Relaxed crystal structures

MgS (Fm-3m), relaxed in PBEsol:
{"group": "Fm-3m", "cell": {"a": 5.183}, "sites": [["Mg", "4a", 0, 0, 0], ["S", "4b", 0.5, 0.5, 0.5]]}

Mg2HgCdS4 (I-42m), relaxed in PBEsol:
{"group": "I-42m", "cell": {"a": 5.777, "c": 11.37}, "sites": [["Mg", "4d", 0, 0.5, 0.25], ["Hg", "2a", 0, 0, 0], ["Cd", "2b", 0, 0, 0.5], ["S", "8i", 0.2481, 0.2481, 0.3686]]}

Mg4CdS5 (I-4m2), relaxed in r2SCAN:
{"group": "I-4m2", "cell": {"a": 4.037, "c": 28.479}, "sites": [["Mg", "4e", 0, 0, 0.2009], ["Mg", "4e", 0, 0, 0.3974], ["Cd", "2a", 0, 0, 0], ["S", "2c", 0, 0.5, 0.25], ["S", "4f", 0, 0.5, 0.054], ["S", "4f", 0, 0.5, 0.6518]]}
